Relaxed structures from a DFT study of an O vacancy near the interface of amorphous HfO2 on amorphous InGaZn4O7

They can include metastable forms and reference structures, such as a clean host or a free molecule. Learned potentials proposed many of the starting structures, and made any amorphous part.

A reaction's end (Ga11H2Hf40In11O156Zn44, charge +2), relaxed in r2SCAN:
264
Lattice="11 0 0 0 11 0 0 0 26.5684" pbc="T T T"
O 4.364 8.557 0.174
O 10.943 7.088 0.566
O 2.881 6.442 0.7
In 1.52 2.488 0.786
O 6.769 8.931 0.918
O 9.717 9.473 0.895
Zn 0.172 10.75 1.014
Zn 7.341 7.067 1.098
O 6.178 5.514 1.329
Zn 5.936 1.719 1.364
O 1.218 4.427 1.444
Zn 2.815 8.346 1.435
In 7.984 10.478 1.587
O 5.146 10.915 1.585
O 1.808 9.917 1.676
Zn 4.435 5.995 1.933
O 10.888 1.548 1.966
Zn 3.321 0.007 2.214
Zn 10.188 7.941 2.175
O 7.834 1.382 2.364
O 2.638 1.857 2.449
Zn 5.526 9.074 2.494
O 5.47 3.165 2.552
O 8.926 4.088 2.647
Ga 9.338 2.326 2.736
Zn 6.959 4.322 2.678
O 8.459 7.208 2.768
Zn 1.577 5.487 2.919
O 4.224 7.732 2.905
Zn 1.018 1.689 3.612
O 3.409 5.307 3.556
O 0.16 6.538 3.64
O 7.05 9.879 3.589
In 3.835 3.119 3.721
O 10.242 9.163 3.994
In 9.097 5.651 4.086
O 3.966 10.61 4.11
Zn 8.2 8.558 4.337
Zn 5.823 0.182 4.376
O 10.057 1.881 4.471
O 7.132 4.887 4.606
Ga 3.649 6.955 4.607
O 2.222 8.307 4.661
Ga 0.417 7.963 4.797
Zn 10.193 10.944 4.78
O 2.026 3.051 4.867
O 5.172 2.013 5.024
O 1.258 0.254 5.211
Ga 2.721 10.004 5.237
Zn 6.469 3.347 5.463
O 8.375 7.171 5.661
O 5.063 7.347 5.736
Zn 1.093 4.649 5.846
O 10.138 4.904 5.801
Zn 9.625 3.004 6.09
O 2.499 5.967 6.109
Zn 6.577 6.126 6.1
Ga 1.663 1.806 6.231
O 9.142 10.557 6.344
O 6.074 10.774 6.393
O 7.816 2.409 6.745
O 0.239 7.874 6.652
Zn 4.844 1.328 6.786
Zn 5.396 8.931 6.8
O 5.412 4.47 6.866
Ga 7.706 0.492 7.007
O 0.463 2.927 7.003
O 3.164 9.423 7
O 2.977 1.178 7.314
In 9.515 6.513 7.319
Zn 2.172 7.592 7.292
Zn 10.278 9.466 7.435
Zn 3.786 5.279 7.466
H 9.952 0.951 7.761
O 7.661 5.552 7.946
H 9.916 1.58 8.165
In 6.65 3.68 8.427
O 6.284 8.321 8.412
Ga 2.697 10.64 8.419
O 5.288 2.046 8.534
O 0.796 10.262 8.563
Zn 0.715 3.868 8.739
O 10.697 5.508 8.704
O 3.407 6.964 8.712
O 7.614 0.266 8.809
O 9.379 8.373 8.805
O 2.667 4.211 8.868
Zn 3.464 2.504 9.285
In 6.798 6.516 9.602
Zn 4.58 8.325 9.644
O 4.149 10.246 9.595
Zn 5.728 0.585 9.716
Ga 0.427 0.869 9.66
O 2.242 0.98 9.862
O 10.845 2.572 9.861
In 7.652 9.385 9.868
O 5.37 4.986 10.017
O 7.437 3.193 10.407
In 3.295 5.616 10.409
Ga 10.352 5.994 10.42
In 10.794 9.078 10.375
O 10.017 0.05 10.466
Zn 8.283 1.392 10.487
O 0.639 7.259 10.804
O 8.508 6.174 10.856
O 6.234 8.072 10.923
O 4.201 2.193 11.1
O 6.915 0.067 11.177
Zn 5.652 3.479 11.397
O 3.752 7.387 11.534
In 3.377 0.06 11.557
Zn 8.503 4.34 11.643
O 8.959 8.954 11.555
O 10.529 4.644 11.689
Zn 10.764 2.693 11.814
O 1.524 9.935 11.79
O 2.445 4.743 12.135
Zn 2.029 8.084 12.06
O 9.085 1.703 12.369
Zn 2.79 2.736 12.406
Zn 9.359 10.729 12.353
Zn 8.293 7.424 12.533
Ga 5.186 8.04 12.59
O 4.765 9.844 12.608
O 1.056 1.883 12.96
Zn 6.418 10.863 13.033
Zn 0.633 5.466 13.098
O 5.166 4.056 13.212
O 6.553 7.048 13.4
O 3.711 0.996 13.47
O 8.207 4.169 13.546
O 1.441 7.179 13.641
Zn 1.044 10.93 13.688
Zn 3.512 5.017 13.802
O 9.568 6.697 13.848
O 6.566 1.677 13.877
O 10.229 10.011 13.912
Ga 8.289 2.352 13.955
Zn 6.507 5.136 13.978
Zn 10.756 8.145 14.307
O 7.207 9.61 14.311
O 2.932 3.205 14.421
O 10.941 4.299 14.607
O 4.526 8.167 14.596
Zn 4.074 10.297 14.591
Hf 4.806 2.254 14.729
O 2.188 9.743 14.808
Hf 1.109 2.699 15.013
O 9.37 1.564 15.226
Hf 9.278 5.288 15.312
Hf 2.585 7.737 15.343
Hf 8.79 10.314 15.446
O 3.038 5.773 15.502
Hf 6.547 7.872 15.522
O 0.999 0.853 15.603
O 7.268 5.922 15.613
O 4.753 0.679 16.021
O 5.046 3.792 16.071
O 0.654 7.889 16.084
O 8.495 8.344 16.138
O 8.173 3.762 16.184
O 7.561 0.463 16.577
O 10.303 9.967 16.693
O 1.807 3.32 16.823
Hf 1.358 10.262 16.867
O 5.363 6.574 16.998
O 5.869 9.11 16.99
O 9.796 5.998 17.099
O 2.954 8.773 17.087
Hf 8.739 2.102 17.233
Hf 3.341 4.667 17.209
Hf 6.585 4.729 17.368
Hf 10.186 7.97 17.507
Hf 5.836 0.07 17.672
O 1.936 0.689 18.095
O 10.224 3.502 18.068
Hf 4.469 7.92 18.172
O 10.126 1.01 18.32
O 7.228 2.87 18.322
O 2.967 6.275 18.41
Hf 0.882 2.288 18.519
O 4.878 4.299 18.526
O 0.547 9.227 18.61
O 7.668 5.829 18.73
O 7.432 0.257 19.046
O 8.823 8.637 18.951
O 4.694 9.885 18.96
O 5.085 1.498 19.214
O 2.29 3.822 19.208
Hf 9.55 5.114 19.182
O 0.176 6.685 19.241
Hf 9.284 10.611 19.589
O 5.594 7.416 19.844
Hf 4.169 3.24 20.099
Hf 1.77 5.651 20.139
Hf 7.166 1.991 20.318
Hf 7.638 7.671 20.288
O 8.61 3.62 20.396
Hf 1.088 8.832 20.448
O 0.58 1.996 20.511
O 2.384 10.349 20.615
Hf 4.349 10.978 20.565
O 10.89 4.648 20.782
O 2.651 7.526 20.777
O 8.928 1.114 20.875
O 8.915 6.369 20.962
O 10.818 10.335 21.032
O 5.874 3.415 21.123
O 3.317 1.689 21.162
O 3.503 4.927 21.26
O 8.294 9.505 21.3
O 6.131 0.522 21.465
Hf 9.965 2.735 21.577
Hf 4.667 7.342 21.698
Hf 1.563 0.782 21.855
O 4.7 9.418 21.874
O 10.925 7.908 22.052
O 6.689 7.944 22.175
O 1.354 5.832 22.376
Hf 10.147 5.873 22.497
O 7.815 2.508 22.715
O 5.713 5.857 22.682
Hf 6.577 10 22.702
O 1.619 3.066 22.874
Hf 9.882 9.834 22.861
O 10.801 1.081 22.985
Hf 6.487 4.034 22.998
O 1.508 9.661 22.973
O 10.241 3.897 23.241
Hf 2.835 4.506 23.165
O 3.579 7.333 23.411
Hf 1.539 7.64 23.432
O 8.233 5.442 23.477
O 4.568 3.415 23.625
O 8.258 10.829 23.597
O 2.468 0.87 23.733
O 8.842 8.2 23.776
Hf 7.077 7.048 24.108
O 5.69 0.562 24.267
Hf 0.417 2.432 24.505
O 10.958 6.682 24.51
O 6.045 8.87 24.526
Hf 7.712 1.466 24.651
Hf 4.051 1.804 24.849
O 2.448 5.636 24.849
O 10.73 9.677 24.778
Zn 9.051 4.121 24.928
Hf 1.811 10.382 24.945
O 7.111 3.527 25.007
O 9.483 2.047 25.174
O 5.571 6.087 25.292
O 2.104 8.38 25.281
O 2.324 2.912 25.467
Hf 3.877 7.116 25.48
Hf 9.838 8.068 25.643
O 10.902 4.086 25.743
O 3.616 10.97 25.82
O 8.178 6.97 25.916
O 0.83 0.845 26.031
Hf 5.519 10.134 26.084
Zn 5.844 4.354 26.289
Hf 1.027 5.615 26.339
O 7.19 0.418 26.383
O 4.992 2.585 26.417

A reaction's end (Ga11H2Hf40In11O156Zn44, charge +2), relaxed in HSE06:
264
Lattice="11 0 0 0 11 0 0 0 26.5684" pbc="T T T"
O 4.369 8.562 0.175
O 10.941 7.066 0.517
O 2.876 6.45 0.724
In 1.471 2.485 0.806
O 6.764 8.924 0.923
O 9.728 9.452 0.903
Zn 0.183 10.736 1.031
Zn 7.312 7.052 1.055
O 6.156 5.501 1.329
Zn 5.931 1.722 1.368
O 1.188 4.428 1.445
Zn 2.833 8.358 1.448
O 5.14 10.923 1.542
In 7.989 10.461 1.559
O 1.829 9.932 1.681
O 10.89 1.542 2.011
Zn 4.434 6.018 1.976
Zn 10.168 7.871 2.122
Zn 3.323 0.055 2.205
O 7.848 1.358 2.337
O 2.631 1.898 2.461
Zn 5.505 9.101 2.486
O 5.456 3.146 2.579
Ga 9.328 2.313 2.749
O 8.91 4.07 2.672
Zn 6.936 4.319 2.688
O 8.447 7.173 2.744
Zn 1.594 5.539 2.869
O 4.211 7.748 2.934
Zn 1.037 1.759 3.645
O 3.387 5.325 3.595
O 0.15 6.598 3.567
O 7.052 9.891 3.573
In 3.828 3.133 3.745
In 9.078 5.648 4.08
O 10.171 9.197 4.069
O 3.994 10.643 4.081
Zn 8.152 8.503 4.265
Zn 5.845 0.206 4.378
O 10.035 1.876 4.495
O 7.125 4.88 4.61
Ga 3.608 6.989 4.66
O 2.197 8.365 4.654
Zn 10.273 10.961 4.729
Ga 0.405 7.981 4.764
O 2.039 3.058 4.916
O 5.165 2.033 5.055
O 1.289 0.287 5.232
Ga 2.763 10.035 5.22
Zn 6.441 3.377 5.519
O 8.322 7.172 5.648
O 5.066 7.368 5.728
O 10.139 4.954 5.769
Zn 1.113 4.706 5.875
Zn 9.636 3.073 6.088
Zn 6.551 6.14 6.081
O 2.471 6.067 6.156
Ga 1.642 1.829 6.301
O 6.177 10.804 6.382
O 0.159 7.799 6.574
O 9.411 10.859 6.609
Zn 4.815 1.296 6.789
O 7.849 2.471 6.768
Zn 5.368 8.936 6.844
O 5.386 4.504 6.893
O 3.338 9.517 6.939
O 0.453 3.019 7.001
H 9.995 0.489 7.087
Ga 7.661 0.63 7.089
In 9.463 6.525 7.309
O 2.963 1.189 7.372
Zn 3.764 5.36 7.481
Zn 2.068 7.718 7.5
Zn 10.469 9.342 7.557
H 0.23 0.694 7.832
O 7.634 5.574 7.981
O 5.319 2.034 8.522
In 6.574 3.747 8.485
O 6.292 8.373 8.456
Ga 2.7 10.56 8.457
O 1.21 9.388 8.61
O 10.687 5.599 8.713
O 7.697 0.315 8.848
Zn 0.68 3.952 8.755
O 3.436 6.973 8.757
O 9.368 8.36 8.8
O 2.651 4.206 8.89
Zn 3.389 2.432 9.219
Ga 0.295 1.05 9.396
In 6.803 6.559 9.628
O 4.161 10.276 9.645
Zn 4.601 8.351 9.708
Zn 5.72 0.596 9.754
O 2.091 0.87 9.794
O 10.718 2.687 9.854
In 7.728 9.404 9.873
O 5.373 5.014 10.025
O 10.144 0 10.334
O 7.382 3.223 10.437
In 3.303 5.611 10.419
Ga 10.328 6.027 10.44
In 10.958 9.076 10.405
Zn 8.267 1.45 10.486
O 8.493 6.193 10.877
O 0.63 7.219 10.933
O 4.126 2.163 11.039
O 6.281 8.106 10.957
O 6.944 0.066 11.165
Zn 5.589 3.462 11.396
O 9.038 8.964 11.525
In 3.328 0.062 11.561
Zn 8.498 4.359 11.647
O 3.793 7.376 11.553
O 10.511 4.665 11.702
Zn 10.796 2.714 11.797
O 1.565 9.904 11.892
O 2.46 4.755 12.138
Zn 2.081 8.047 12.124
O 9.112 1.693 12.318
Zn 9.456 10.743 12.257
Zn 2.789 2.755 12.418
Zn 8.313 7.467 12.544
Ga 5.206 8.059 12.609
O 4.743 9.853 12.619
O 1.057 1.913 12.973
Zn 6.404 10.864 13.005
Zn 0.573 5.519 13.113
O 5.163 4.056 13.211
O 3.72 1.025 13.447
O 6.56 7.052 13.415
O 8.219 4.162 13.556
O 1.455 7.185 13.708
Zn 1.049 10.935 13.724
O 6.571 1.681 13.839
Zn 3.503 5.03 13.812
Ga 8.295 2.342 13.901
O 9.585 6.707 13.872
O 10.223 10.033 13.881
Zn 6.527 5.13 13.974
Zn 10.768 8.175 14.319
O 7.191 9.604 14.284
O 2.947 3.214 14.444
O 10.941 4.317 14.638
O 4.514 8.164 14.61
Zn 4.074 10.313 14.596
Hf 4.82 2.262 14.716
O 2.203 9.762 14.877
Hf 1.117 2.722 15.013
O 9.335 1.564 15.196
Hf 9.288 5.306 15.355
Hf 2.584 7.748 15.401
Hf 8.761 10.346 15.388
O 3.053 5.785 15.523
Hf 6.531 7.864 15.519
O 0.984 0.879 15.601
O 7.281 5.922 15.621
O 4.772 0.692 16.006
O 5.072 3.797 16.064
O 0.648 7.937 16.117
O 8.484 8.362 16.112
O 8.2 3.787 16.221
O 7.551 0.476 16.552
O 10.271 10.001 16.618
O 1.806 3.333 16.828
Hf 1.325 10.291 16.874
O 5.385 6.58 17.004
O 5.854 9.117 16.967
O 9.824 6.037 17.148
Hf 8.74 2.096 17.224
Hf 3.36 4.649 17.206
O 2.918 8.769 17.164
Hf 6.59 4.718 17.375
Hf 10.117 8.042 17.464
Hf 5.853 0.072 17.665
O 1.943 0.713 18.08
O 10.235 3.511 18.064
Hf 4.486 7.922 18.179
O 10.141 1.028 18.299
O 7.232 2.852 18.317
O 2.998 6.253 18.398
Hf 0.892 2.305 18.52
O 4.888 4.263 18.524
O 0.362 9.373 18.621
O 7.669 5.806 18.747
O 8.766 8.643 18.924
O 7.474 0.256 19.014
O 4.745 9.868 18.957
O 5.09 1.473 19.213
O 2.32 3.806 19.21
Hf 9.537 5.093 19.2
O 0.307 6.848 19.355
Hf 9.342 10.595 19.56
O 5.614 7.413 19.846
Hf 4.18 3.208 20.1
Hf 1.828 5.66 20.133
Hf 7.184 1.954 20.306
Hf 7.649 7.669 20.295
O 8.631 3.603 20.378
Hf 1.048 8.742 20.374
O 0.611 1.98 20.515
O 2.384 10.286 20.552
Hf 4.343 10.941 20.552
O 10.922 4.656 20.739
O 2.698 7.538 20.746
O 8.957 1.09 20.848
O 8.96 6.375 20.938
O 10.852 10.303 21.039
O 5.889 3.38 21.115
O 3.317 1.638 21.166
O 3.561 4.956 21.221
O 8.327 9.486 21.288
O 6.14 0.488 21.436
Hf 9.987 2.703 21.565
Hf 4.679 7.342 21.688
Hf 1.567 0.69 21.816
O 4.692 9.409 21.891
O 10.941 7.938 22.065
O 6.692 7.951 22.169
O 1.384 5.872 22.348
Hf 10.198 5.858 22.469
O 7.84 2.487 22.686
O 5.739 5.849 22.676
Hf 6.562 10.004 22.716
Hf 9.857 9.818 22.828
O 10.827 1.104 22.936
O 1.711 3.196 22.947
Hf 6.528 4.023 22.972
O 1.616 9.682 22.977
O 10.282 3.894 23.195
Hf 2.936 4.612 23.154
O 8.261 5.437 23.446
O 3.573 7.237 23.396
Hf 1.551 7.675 23.42
O 4.608 3.429 23.631
O 8.258 10.818 23.582
O 2.365 0.947 23.758
O 8.839 8.197 23.764
Hf 7.088 7.032 24.089
O 5.707 0.544 24.244
Hf 0.511 2.417 24.465
O 10.979 6.672 24.479
O 6.039 8.849 24.52
Hf 7.74 1.46 24.641
O 10.765 9.636 24.726
Hf 4.048 1.827 24.842
Zn 9.102 4.081 24.876
O 2.487 5.61 24.894
Hf 1.823 10.389 24.946
O 7.149 3.523 24.974
O 9.523 2.037 25.106
O 5.578 6.094 25.289
O 2.136 8.377 25.262
Hf 3.879 7.115 25.492
O 2.369 2.868 25.558
Hf 9.851 8.049 25.604
O 10.95 4.048 25.715
O 3.638 10.964 25.757
O 8.188 6.965 25.897
O 0.825 0.823 26.047
Hf 5.532 10.133 26.066
O 7.227 0.38 26.35
Zn 5.867 4.354 26.252
Hf 1.038 5.587 26.325
O 5.058 2.564 26.381

A reaction's end (Ga11H2Hf40In11O156Zn44, charge +2), relaxed in HSE06:
264
Lattice="11 0 0 0 11 0 0 0 26.5684" pbc="T T T"
O 4.377 8.552 0.153
O 10.957 7.084 0.557
O 2.891 6.442 0.682
In 1.545 2.483 0.78
O 6.778 8.922 0.918
O 9.728 9.471 0.904
Zn 0.189 10.752 1.013
Zn 7.354 7.054 1.088
O 6.181 5.505 1.33
Zn 5.944 1.709 1.354
O 1.241 4.421 1.416
Zn 2.831 8.352 1.408
In 7.989 10.465 1.573
O 5.151 10.905 1.574
O 1.826 9.919 1.675
Zn 4.441 6.007 1.931
O 10.919 1.558 1.96
Zn 3.331 0.014 2.226
Zn 10.198 7.926 2.172
O 7.874 1.357 2.346
O 2.657 1.869 2.443
Zn 5.537 9.076 2.493
O 5.493 3.139 2.565
Ga 9.36 2.312 2.728
O 8.938 4.07 2.663
Zn 6.967 4.317 2.682
O 8.48 7.18 2.767
Zn 1.593 5.484 2.891
O 4.225 7.734 2.904
Zn 1.037 1.698 3.61
O 3.42 5.302 3.555
O 0.179 6.523 3.645
O 7.061 9.865 3.589
In 3.857 3.112 3.718
O 10.258 9.148 4.01
In 9.11 5.632 4.088
O 3.976 10.6 4.121
Zn 8.223 8.534 4.318
Zn 5.833 0.165 4.396
O 10.08 1.868 4.46
O 7.15 4.872 4.609
Ga 3.662 6.952 4.605
O 2.23 8.295 4.683
Ga 0.427 7.943 4.804
Zn 10.217 10.933 4.799
O 2.055 3.04 4.867
O 5.178 2.018 5.035
O 1.282 0.254 5.212
Ga 2.731 9.994 5.244
Zn 6.486 3.34 5.489
O 8.391 7.151 5.664
O 5.078 7.346 5.726
Zn 1.112 4.637 5.846
O 10.152 4.892 5.795
Zn 9.651 2.985 6.085
O 2.52 5.955 6.115
Zn 6.589 6.115 6.091
Ga 1.689 1.8 6.23
O 9.179 10.578 6.374
O 6.1 10.772 6.404
O 0.242 7.853 6.655
Zn 4.86 1.322 6.794
O 7.836 2.401 6.757
Zn 5.419 8.918 6.812
O 5.441 4.476 6.889
Ga 7.728 0.491 7.025
O 0.493 2.922 7
O 3.17 9.42 7.006
O 2.991 1.164 7.317
In 9.525 6.487 7.314
Zn 2.191 7.58 7.289
Zn 10.289 9.445 7.449
Zn 3.8 5.273 7.482
H 9.964 0.962 7.787
O 7.683 5.544 7.972
H 9.944 1.594 8.19
In 6.664 3.684 8.443
O 6.294 8.31 8.431
Ga 2.711 10.633 8.428
O 5.313 2.049 8.538
O 0.813 10.252 8.581
Zn 0.729 3.862 8.747
O 10.704 5.503 8.707
O 3.417 6.952 8.729
O 7.627 0.247 8.821
O 9.38 8.369 8.817
O 2.688 4.205 8.89
Zn 3.483 2.492 9.293
In 6.818 6.513 9.61
O 4.159 10.241 9.603
Zn 5.738 0.575 9.715
Ga 0.455 0.852 9.675
Zn 4.589 8.319 9.66
O 2.266 0.965 9.867
O 10.884 2.554 9.869
In 7.656 9.378 9.882
O 5.393 4.991 10.028
O 7.447 3.19 10.409
In 3.329 5.608 10.419
Ga 10.357 5.997 10.417
In 10.782 9.073 10.374
O 10.047 0.042 10.485
Zn 8.289 1.384 10.5
O 0.623 7.274 10.808
O 8.518 6.17 10.86
O 6.249 8.059 10.928
O 4.215 2.179 11.106
O 6.928 0.058 11.18
Zn 5.658 3.468 11.405
O 3.765 7.382 11.539
In 3.389 0.054 11.568
Zn 8.524 4.336 11.643
O 8.962 8.954 11.554
O 10.544 4.644 11.679
Zn 10.78 2.689 11.819
O 1.549 9.941 11.805
O 2.469 4.746 12.133
Zn 2.033 8.079 12.053
O 9.097 1.702 12.372
Zn 2.81 2.739 12.416
Zn 9.374 10.722 12.361
Zn 8.306 7.42 12.536
Ga 5.194 8.042 12.595
O 4.774 9.841 12.611
O 1.074 1.889 12.969
Zn 6.418 10.868 13.037
Zn 0.629 5.47 13.104
O 5.181 4.058 13.221
O 6.561 7.059 13.409
O 3.737 0.997 13.471
O 8.219 4.165 13.547
O 1.453 7.184 13.644
Zn 1.055 10.925 13.699
Zn 3.521 5.011 13.812
O 6.577 1.681 13.88
O 9.584 6.689 13.851
O 10.233 10.011 13.927
Ga 8.297 2.349 13.953
Zn 6.527 5.141 13.979
Zn 10.764 8.141 14.32
O 7.223 9.624 14.324
O 2.949 3.199 14.432
O 10.95 4.291 14.611
O 4.534 8.166 14.597
Zn 4.081 10.301 14.604
Hf 4.821 2.259 14.734
O 2.2 9.747 14.829
Hf 1.122 2.695 15.015
O 9.36 1.565 15.233
Hf 9.285 5.284 15.317
Hf 2.595 7.739 15.345
O 3.043 5.776 15.512
Hf 6.563 7.879 15.524
Hf 8.802 10.315 15.466
O 0.997 0.854 15.607
O 7.282 5.928 15.616
O 4.773 0.688 16.024
O 5.055 3.799 16.077
O 0.667 7.901 16.09
O 8.512 8.347 16.139
O 8.174 3.771 16.192
O 7.577 0.461 16.6
O 10.313 9.965 16.718
O 1.814 3.317 16.824
Hf 1.364 10.256 16.87
O 5.384 6.582 17
O 5.88 9.114 16.992
O 9.807 6 17.096
O 2.97 8.767 17.086
Hf 8.746 2.112 17.236
Hf 3.346 4.665 17.213
Hf 6.591 4.736 17.369
Hf 10.205 7.965 17.518
Hf 5.847 0.072 17.677
O 1.932 0.688 18.095
O 10.233 3.501 18.06
Hf 4.488 7.928 18.167
O 10.121 1.018 18.331
O 7.235 2.871 18.323
O 2.983 6.275 18.419
Hf 0.885 2.287 18.517
O 4.885 4.3 18.523
O 0.582 9.204 18.614
O 7.682 5.834 18.734
O 8.842 8.638 18.958
O 4.703 9.89 18.96
O 7.43 0.254 19.062
O 5.096 1.498 19.218
O 2.302 3.824 19.196
Hf 9.559 5.111 19.182
O 0.181 6.665 19.231
Hf 9.28 10.615 19.596
O 5.607 7.426 19.846
Hf 4.177 3.243 20.095
Hf 1.781 5.655 20.132
Hf 7.171 1.992 20.32
Hf 7.654 7.666 20.284
O 8.622 3.615 20.392
O 0.586 2.001 20.509
Hf 1.108 8.849 20.46
O 2.401 10.36 20.632
Hf 4.364 10.985 20.566
O 10.896 4.646 20.779
O 2.652 7.523 20.792
O 8.93 1.116 20.879
O 8.93 6.365 20.956
O 10.822 10.335 21.028
O 5.881 3.417 21.12
O 3.328 1.694 21.152
O 3.496 4.906 21.259
O 8.306 9.505 21.3
O 6.137 0.526 21.47
Hf 9.97 2.731 21.573
Hf 4.685 7.356 21.699
Hf 1.575 0.8 21.856
O 4.724 9.421 21.871
O 10.939 7.901 22.046
O 6.706 7.943 22.17
O 1.36 5.822 22.373
Hf 10.161 5.867 22.485
O 7.815 2.512 22.712
O 5.722 5.864 22.68
Hf 6.599 9.998 22.695
O 1.622 3.044 22.877
Hf 9.902 9.832 22.863
O 10.816 1.078 22.987
Hf 6.49 4.039 22.992
O 1.495 9.655 22.966
O 10.248 3.894 23.231
Hf 2.832 4.49 23.157
O 3.589 7.337 23.404
Hf 1.551 7.632 23.421
O 8.242 5.446 23.468
O 4.57 3.419 23.623
O 8.273 10.83 23.593
O 2.503 0.85 23.717
O 8.857 8.208 23.779
Hf 7.095 7.053 24.106
O 5.706 0.567 24.27
Hf 0.412 2.432 24.51
O 10.973 6.686 24.503
O 6.069 8.877 24.514
Hf 7.716 1.464 24.641
Hf 4.063 1.8 24.845
O 2.459 5.636 24.833
O 10.745 9.676 24.781
Zn 9.054 4.12 24.912
Hf 1.825 10.381 24.929
O 7.114 3.525 24.993
O 9.483 2.055 25.172
O 5.586 6.096 25.287
O 2.119 8.38 25.263
O 2.329 2.903 25.461
Hf 3.885 7.113 25.465
Hf 9.855 8.068 25.638
O 10.911 4.091 25.728
O 3.631 10.966 25.805
O 8.198 6.97 25.91
O 0.848 0.844 26.021
Hf 5.532 10.131 26.079
Zn 5.851 4.355 26.277
Hf 1.038 5.613 26.32
O 7.2 0.411 26.377
O 4.998 2.585 26.411
